Relaxed structures: In0.875Ga0.125As/In0.8125Ga0.1875As0.625P0.375 on InAs0.75P0.25(001)

Each layer is strained to the substrate's lattice, and an alloy is one quasirandom cell.

Bulk In0.8125Ga0.1875As0.625P0.375, strained in its (001) plane (10 As, 3 Ga, 13 In and 6 P atoms), relaxed in r2SCAN+rVV10:
32
Lattice="8.5362 0 0 0 8.5362 0 0 0 11.6055" pbc="T T T"
In 4.196 0.026 0.649
In 0.061 0.022 0.724
In 4.247 4.255 0.695
Ga 0.024 4.254 0.757
P 6.497 4.254 2.03
As 6.393 0.007 2.149
P 2.041 4.269 2.065
P 2.138 8.535 2.181
In 2.1 2.172 3.54
In 2.103 6.362 3.548
In 6.444 2.219 3.579
In 6.446 6.31 3.588
As 4.258 2.158 5.015
As 4.25 6.375 5.049
As 0.02 2.241 5.147
As 0.035 6.285 5.18
In 4.243 0.018 6.532
In 0.023 0.014 6.569
Ga 0.075 4.241 6.607
In 4.2 4.246 6.572
As 6.488 4.266 7.912
P 2.054 4.168 8.008
As 6.394 8.534 8.035
As 2.137 0.103 8.125
Ga 2.141 2.225 9.449
In 2.14 6.318 9.444
In 6.382 2.176 9.489
In 6.389 6.358 9.49
P 4.147 2.171 10.797
As 0.104 2.249 10.899
P 4.25 6.382 10.883
As 0.013 6.294 10.984

A superlattice of the two layers (39 As, 7 Ga, 41 In and 9 P atoms), relaxed in r2SCAN:
96
Lattice="8.5362 0 0 0 8.5362 0 0 0 35.4983" pbc="T T T"
In 4.27 0 0.714
In 8.534 0 0.749
In 0.008 4.268 0.767
Ga 4.261 4.268 0.768
As 2.233 4.259 2.205
As 6.304 4.267 2.18
As 2.142 0.013 2.259
As 6.393 0.005 2.251
In 2.154 6.392 3.747
In 6.382 6.387 3.74
In 2.155 2.148 3.796
In 6.382 2.153 3.755
As 4.291 2.132 5.335
As 8.514 2.14 5.3
As 4.271 6.405 5.287
As 8.532 6.395 5.253
In 4.292 4.291 6.828
In 8.511 4.29 6.818
In 4.291 8.513 6.836
In 8.508 8.512 6.827
As 2.14 0 8.328
As 2.133 4.268 8.304
As 6.401 4.365 8.397
As 6.389 8.43 8.422
In 2.158 2.148 9.838
In 6.383 2.142 9.834
In 2.152 6.388 9.837
Ga 6.38 6.381 9.838
As 8.434 6.403 11.221
As 0 2.126 11.312
As 4.365 6.319 11.315
As 4.274 2.217 11.405
Ga 4.297 4.288 12.765
In 8.513 4.29 12.776
In 4.292 8.514 12.828
In 8.515 8.508 12.793
As 2.24 4.293 14.159
As 6.3 4.271 14.224
As 2.117 8.517 14.314
As 6.423 8.533 14.362
In 2.138 2.189 15.757
In 6.402 2.178 15.819
In 2.139 6.35 15.796
In 6.402 6.358 15.823
As 4.253 2.132 17.316
As 0.018 2.266 17.337
As 0.011 6.27 17.346
As 4.261 6.405 17.326
In 0.039 8.535 18.73
In 4.231 0 18.845
Ga 0.007 4.269 18.803
In 4.267 4.268 18.826
P 2.02 4.269 20.131
P 6.522 4.276 20.138
P 2.092 8.531 20.248
As 6.447 8.523 20.277
In 2.077 2.17 21.612
In 2.08 6.362 21.626
In 6.466 2.223 21.666
In 6.469 6.306 21.718
As 4.254 2.158 23.075
As 4.238 6.376 23.124
As 0.024 2.242 23.247
As 0.049 6.281 23.297
In 4.239 0.022 24.606
In 4.197 4.243 24.647
In 0.026 0.016 24.664
Ga 0.081 4.235 24.707
As 6.488 4.266 25.996
P 2.055 4.167 26.096
As 6.39 8.535 26.116
As 2.141 0.104 26.21
Ga 2.141 2.226 27.53
In 2.132 6.322 27.528
In 6.389 2.175 27.571
In 6.396 6.36 27.575
P 4.145 2.178 28.859
P 4.248 6.376 28.95
As 0.109 2.242 28.994
As 0.015 6.304 29.088
In 4.187 0.029 30.292
In 4.24 4.253 30.368
In 0.07 0.029 30.456
Ga 0.025 4.25 30.456
P 6.485 4.246 31.706
As 6.345 0.022 31.811
P 2.05 4.268 31.761
P 2.186 0.005 31.881
In 2.151 2.179 33.248
In 6.39 6.321 33.224
In 2.151 6.362 33.243
In 6.388 2.216 33.263
As 0.005 2.141 34.744
As 8.534 6.398 34.734
As 4.265 2.264 34.82
As 4.272 6.274 34.809
